Relaxed point defects in Cu2BeSnTe4 (I-4)

Each is one defect in a periodic cell, named by the atoms that it adds and removes. Nearby atoms may have rearranged, and its site needn't be the most stable one. Unless it was free, the lattice is the bulk crystal's, which may come from another functional.

Be in place of one Cu atom (Be17Cu31Sn16Te64, charge +1), relaxed in r2SCAN+rVV10:
128
Lattice="0 -11.9845 -11.874 -11.9845 0 -11.874 11.9845 0 -11.874" pbc="T T T"
Te 1.32 -10.393 -31.091
Be -0.021 -11.977 -29.689
Te -1.553 -10.631 -28.335
Te 4.448 -10.64 -28.335
Te 1.552 -7.35 -28.335
Sn -5.997 -9.002 -26.708
Sn -0.002 -8.99 -26.703
Te 1.647 -10.552 -25.094
Te -4.338 -10.549 -25.095
Te 7.646 -10.55 -25.093
Te -1.648 -7.426 -25.094
Te 4.336 -7.429 -25.093
Te 1.649 -4.565 -25.095
Be -2.992 -8.987 -23.756
Be 2.992 -8.991 -23.755
Be -2.991 -2.999 -23.753
Cu 5.988 -11.981 -23.743
Cu -5.99 -5.997 -23.742
Cu 0 -5.995 -23.739
Cu 0.004 -0.001 -23.729
Te -7.425 -10.329 -22.416
Te -1.446 -10.334 -22.404
Te 4.537 -10.341 -22.404
Te 7.426 -7.654 -22.415
Te -4.536 -7.637 -22.403
Te 1.446 -7.645 -22.403
Te -1.447 -4.347 -22.401
Te 4.548 -4.348 -22.4
Te 1.444 -1.666 -22.408
Te 10.565 -10.318 -22.345
Sn -2.997 -11.979 -20.78
Sn 2.99 -11.983 -20.769
Cu -5.984 -8.986 -20.785
Cu -0.002 -8.989 -20.781
Cu 5.98 -8.992 -20.784
Sn -2.993 -5.991 -20.768
Sn 2.994 -5.996 -20.781
Cu 0.001 -3.007 -20.778
Cu 5.992 -2.997 -20.767
Sn -8.982 -5.972 -20.725
Sn -3.008 -0.021 -20.728
Te -4.643 -10.423 -19.16
Te 1.343 -10.422 -19.156
Te 7.324 -10.419 -19.153
Te -7.329 -7.561 -19.155
Te -1.347 -7.555 -19.158
Te 4.64 -7.553 -19.162
Te 10.662 -7.589 -19.218
Te -4.646 -4.431 -19.159
Te 1.352 -4.439 -19.157
Te 7.355 -4.447 -19.15
Te 4.63 -1.548 -19.151
Te -1.335 -1.577 -19.144
Be -5.987 -11.978 -17.819
Be -0.003 -11.982 -17.821
Cu -8.989 -8.992 -17.814
Cu -2.995 -8.99 -17.806
Cu 2.994 -8.989 -17.807
Cu 8.986 -8.99 -17.813
Be -11.966 -6.006 -17.815
Be -5.989 -5.989 -17.814
Be 0.002 -5.997 -17.821
Be 5.988 -6 -17.819
Cu -8.989 -2.993 -17.795
Cu -2.999 -3.001 -17.795
Cu 2.992 -2.999 -17.8
Cu 8.991 -2.995 -17.8
Te -1.551 -10.638 -16.466
Te 4.436 -10.638 -16.466
Te -4.44 -7.343 -16.469
Te 1.549 -7.343 -16.467
Te 7.535 -7.341 -16.461
Te -1.548 -4.652 -16.468
Te 10.437 -4.65 -16.465
Te -7.54 -4.646 -16.463
Te 4.446 -4.644 -16.467
Te 7.538 -1.35 -16.467
Te -4.447 -1.35 -16.464
Te 1.545 -1.346 -16.466
Sn -5.992 -8.976 -14.834
Sn -0.003 -8.989 -14.844
Cu -8.988 -5.994 -14.844
Cu -2.999 -5.992 -14.847
Cu 2.993 -5.992 -14.847
Cu 8.986 -5.993 -14.842
Sn -11.975 -2.998 -14.836
Sn -5.994 -2.997 -14.839
Sn -0.015 -2.997 -14.837
Sn 5.99 -2.996 -14.834
Cu -3 -0.001 -14.845
Cu 2.994 -0.001 -14.842
Te 1.642 -10.554 -13.228
Te -1.645 -7.425 -13.226
Te 4.335 -7.428 -13.218
Te -4.344 -4.554 -13.226
Te 1.648 -4.559 -13.221
Te 7.64 -4.555 -13.217
Te -7.642 -1.439 -13.224
Te -1.651 -1.428 -13.221
Te 4.341 -1.438 -13.216
Te 10.334 -1.435 -13.218
Be -2.987 -8.971 -11.885
Be 2.985 -9.009 -11.884
Cu -5.996 -5.991 -11.878
Cu -0.002 -5.997 -11.856
Be -8.981 -3.005 -11.889
Be -3.002 -2.989 -11.89
Be 2.989 -2.996 -11.879
Cu -5.988 -0.003 -11.878
Cu -0.001 0.001 -11.864
Te 1.419 -7.665 -10.47
Te 4.535 -4.36 -10.535
Te -1.444 -4.331 -10.534
Te -4.546 -1.648 -10.525
Te 1.447 -1.647 -10.525
Te 7.446 -1.637 -10.535
Be -0.002 -8.992 -8.916
Sn -3.014 -5.985 -8.946
Cu -0.004 -2.987 -8.904
Cu 5.989 -2.997 -8.916
Sn -8.972 -0.01 -8.946
Te 1.331 -4.418 -7.268
Te -1.355 -1.553 -7.285
Te 4.641 -1.563 -7.287
Be 5.984 -0.006 -5.939
Te 1.544 -1.345 -4.594
Cu -2.997 -0.002 -2.971
Cu 2.994 -0.005 -2.972

Cu in place of one Be atom (Be15Cu33Sn16Te64, charge -1), relaxed in r2SCAN+rVV10:
128
Lattice="0 -11.9845 -11.874 -11.9845 0 -11.874 11.9845 0 -11.874" pbc="T T T"
Te 1.376 -10.362 -31.051
Te -1.605 -10.602 -28.309
Te 4.439 -10.639 -28.337
Te 1.544 -7.357 -28.327
Cu -3.006 -11.972 -26.701
Sn -5.978 -8.981 -26.709
Sn -0.044 -8.999 -26.715
Cu -2.992 -5.995 -26.716
Cu 2.992 -5.996 -26.716
Sn -0.002 -2.996 -26.708
Te -4.347 -10.543 -25.081
Te 1.646 -10.535 -25.104
Te 7.646 -10.542 -25.091
Te -1.644 -7.416 -25.077
Te 4.351 -7.431 -25.096
Te 1.652 -4.551 -25.092
Be -2.993 -8.98 -23.754
Be 2.996 -8.99 -23.761
Cu 5.994 -11.976 -23.743
Cu -5.99 -5.992 -23.739
Cu 0.011 -5.991 -23.737
Cu 5.995 -5.991 -23.737
Cu 0.002 0.001 -23.727
Te -7.424 -10.338 -22.419
Te -1.445 -10.338 -22.406
Te 4.546 -10.333 -22.404
Te 10.532 -10.34 -22.389
Te -4.541 -7.641 -22.395
Te 1.456 -7.641 -22.401
Te 7.451 -7.635 -22.396
Te -1.45 -4.35 -22.42
Te 4.542 -4.346 -22.398
Te 1.463 -1.639 -22.388
Sn -2.997 -11.979 -20.776
Sn -9.001 -11.93 -20.762
Cu -5.994 -8.99 -20.781
Cu -0.002 -8.986 -20.782
Cu 5.998 -8.99 -20.779
Sn -8.983 -6.002 -20.775
Sn -2.998 -5.98 -20.779
Sn 2.99 -5.988 -20.764
Sn 8.998 -5.99 -20.76
Cu -0.01 -3.006 -20.8
Sn -2.979 -0.045 -20.764
Te -4.647 -10.427 -19.156
Te 1.351 -10.424 -19.159
Te 7.356 -10.431 -19.168
Te 4.65 -7.551 -19.159
Te 10.645 -7.561 -19.156
Te -7.326 -7.546 -19.154
Te -1.349 -7.541 -19.163
Te -4.658 -4.441 -19.156
Te 1.345 -4.419 -19.159
Te 7.336 -4.427 -19.157
Te -1.374 -1.619 -19.182
Te 4.632 -1.547 -19.168
Be 0.004 -11.982 -17.817
Be 6.008 -11.977 -17.819
Cu -8.969 -8.979 -17.811
Cu -2.994 -8.986 -17.806
Cu 3 -8.986 -17.8
Cu 8.979 -8.973 -17.794
Be -11.974 -6.003 -17.814
Be -5.991 -5.994 -17.817
Be -0.003 -5.978 -17.818
Be 5.995 -5.99 -17.818
Cu -8.985 -2.997 -17.804
Cu -3.012 -3.011 -17.821
Cu 3.009 -3.008 -17.795
Cu 8.99 -2.996 -17.8
Cu 0 0 -17.814
Be 5.985 -0.004 -17.819
Te -1.543 -10.633 -16.462
Te 4.457 -10.633 -16.46
Te -4.44 -7.337 -16.463
Te 1.548 -7.333 -16.468
Te 7.538 -7.326 -16.469
Te 4.453 -4.655 -16.469
Te -7.537 -4.647 -16.462
Te -1.537 -4.628 -16.456
Te 10.444 -4.648 -16.465
Te -4.429 -1.347 -16.468
Te 7.536 -1.349 -16.461
Te 1.612 -1.38 -16.437
Cu 2.999 -11.979 -14.841
Sn -5.989 -8.993 -14.842
Sn 0.006 -8.982 -14.835
Cu -2.989 -5.983 -14.845
Cu 2.995 -5.986 -14.843
Sn -5.99 -2.987 -14.843
Sn 0.048 -2.983 -14.842
Sn 5.983 -2.998 -14.835
Cu 3.012 -0.013 -14.826
Te 1.65 -10.544 -13.217
Te -1.649 -7.426 -13.219
Te 4.347 -7.425 -13.229
Te 1.648 -4.565 -13.204
Te 7.64 -4.556 -13.229
Te -4.346 -4.549 -13.222
Te -7.64 -1.437 -13.219
Te -1.642 -1.446 -13.231
Te 4.351 -1.44 -13.205
Te 10.338 -1.436 -13.217
Be -2.987 -8.99 -11.872
Be 3.011 -8.986 -11.884
Cu -0.005 -5.992 -11.863
Be -8.989 -2.989 -11.873
Be -2.988 -2.992 -11.886
Be 3 -3.004 -11.878
Be 8.981 -2.996 -11.884
Cu -5.987 -0.007 -11.869
Cu 0.002 0.001 -11.88
Te 1.457 -7.632 -10.545
Te -1.448 -4.343 -10.526
Te 4.547 -4.345 -10.52
Te -4.539 -1.651 -10.529
Te 1.452 -1.646 -10.53
Te 7.431 -1.645 -10.542
Cu 0.016 -8.97 -8.922
Cu -5.997 -2.989 -8.904
Cu 0.005 -2.996 -8.906
Cu 5.996 -2.992 -8.906
Sn 3.001 -0.002 -8.901
Te 1.354 -4.44 -7.286
Te -1.347 -1.556 -7.285
Te 4.652 -1.555 -7.281
Te 1.55 -1.349 -4.588
Cu -2.996 0 -2.967

One Cu vacancy (Be16Cu31Sn16Te64, charge -1), relaxed in r2SCAN+rVV10:
127
Lattice="0 -11.9845 -11.874 -11.9845 0 -11.874 11.9845 0 -11.874" pbc="T T T"
Te 1.364 -10.441 -31.063
Te -1.541 -10.642 -28.353
Te 4.451 -10.635 -28.346
Te 1.554 -7.352 -28.347
Sn -0.004 -8.992 -26.719
Sn 6.002 -9 -26.703
Te 7.662 -10.552 -25.092
Te -4.344 -10.549 -25.104
Te 1.651 -10.547 -25.1
Te -1.647 -7.431 -25.096
Te 4.347 -7.431 -25.099
Te 1.651 -4.558 -25.103
Be -2.997 -8.992 -23.759
Be 3 -8.987 -23.756
Cu -5.989 -5.993 -23.742
Cu 0.003 -5.991 -23.74
Cu 5.998 -5.997 -23.742
Be 2.975 -2.994 -23.719
Te 10.584 -10.418 -22.493
Te 1.417 -1.576 -22.49
Te -7.437 -10.336 -22.395
Te -1.449 -10.339 -22.4
Te 4.549 -10.339 -22.405
Te -4.54 -7.643 -22.4
Te 1.455 -7.641 -22.396
Te 7.45 -7.643 -22.408
Te 4.548 -4.353 -22.406
Te -1.445 -4.335 -22.408
Sn 2.998 -11.977 -20.77
Sn 9.007 -11.936 -20.816
Cu -5.989 -8.992 -20.777
Cu 0.002 -8.991 -20.776
Cu 5.998 -8.987 -20.785
Cu 11.95 -9.039 -20.829
Sn -2.985 -5.991 -20.78
Sn 3.001 -5.986 -20.77
Sn 8.991 -6.002 -20.774
Cu 0.041 -2.947 -20.829
Sn 2.987 -0.047 -20.819
Te -4.632 -10.423 -19.153
Te 7.337 -10.431 -19.16
Te -1.346 -7.552 -19.153
Te 4.647 -7.555 -19.159
Te 10.653 -7.571 -19.18
Te -7.338 -7.547 -19.161
Te -4.643 -4.438 -19.161
Te 1.34 -4.416 -19.179
Te 7.348 -4.435 -19.159
Te 4.656 -1.554 -19.16
Te -1.355 -1.546 -19.189
Te 1.348 -10.426 -19.148
Cu -8.99 -8.998 -17.824
Cu -2.983 -8.997 -17.785
Cu 3 -8.99 -17.794
Cu 8.992 -8.989 -17.817
Be -5.989 -5.994 -17.818
Be 0.006 -5.982 -17.828
Be 5.998 -5.994 -17.821
Cu -8.993 -2.993 -17.784
Cu -2.989 -2.989 -17.825
Cu 2.999 -2.996 -17.818
Cu 8.993 -3 -17.793
Be 0.005 -0.001 -17.847
Te -4.444 -7.343 -16.464
Te 1.548 -7.332 -16.471
Te 7.543 -7.347 -16.468
Te 10.447 -4.657 -16.468
Te -7.531 -4.646 -16.46
Te -1.545 -4.636 -16.474
Te 4.452 -4.639 -16.469
Te -4.442 -1.353 -16.472
Te 1.551 -1.346 -16.479
Te 7.561 -1.338 -16.45
Te -1.526 -10.631 -16.437
Te 4.435 -10.65 -16.45
Cu -2.99 -5.991 -14.85
Cu -2.994 0 -14.852
Cu 2.998 0.001 -14.852
Cu 2.949 -11.944 -14.797
Sn 0.052 -8.999 -14.805
Sn 5.986 -8.988 -14.843
Cu -8.99 -5.996 -14.849
Cu 3.002 -5.991 -14.847
Cu 8.988 -5.992 -14.845
Sn -5.994 -2.985 -14.828
Sn 0.009 -2.993 -14.846
Sn 6.006 -2.995 -14.843
Sn 11.942 -2.988 -14.801
Cu 9.043 -0.045 -14.797
Te -1.642 -7.431 -13.233
Te 4.351 -7.426 -13.222
Te -4.339 -4.557 -13.225
Te 1.653 -4.553 -13.224
Te 7.64 -4.558 -13.221
Te -7.654 -1.437 -13.215
Te -1.645 -1.438 -13.226
Te 4.351 -1.435 -13.23
Te 1.583 -10.569 -13.14
Te 10.41 -1.416 -13.137
Be 2.995 -9.009 -11.917
Cu 0.004 -5.997 -11.869
Be -2.991 -2.999 -11.882
Be 3.004 -2.993 -11.886
Be 8.997 -2.975 -11.914
Cu -5.997 -0.001 -11.87
Cu 0.003 -0.001 -11.867
Cu 6.005 -0.002 -11.87
Be -2.957 -9 -11.849
Te 1.452 -7.653 -10.534
Te -1.446 -4.348 -10.525
Te 4.547 -4.344 -10.528
Te -4.54 -1.649 -10.529
Te 1.456 -1.648 -10.525
Te 7.448 -1.649 -10.517
Sn 2.99 -5.994 -8.908
Cu -5.992 -3.001 -8.909
Cu 0.001 -2.996 -8.903
Cu 5.992 -2.993 -8.903
Sn -2.992 -0.007 -8.896
Te 1.353 -4.433 -7.279
Te -1.342 -1.56 -7.274
Te 4.638 -1.562 -7.279
Be 0.005 -6.005 -5.954
Be -5.978 -0.002 -5.94
Be 0.006 -0.002 -5.923
Be 5.989 -0.001 -5.941
Te 1.537 -1.36 -4.562
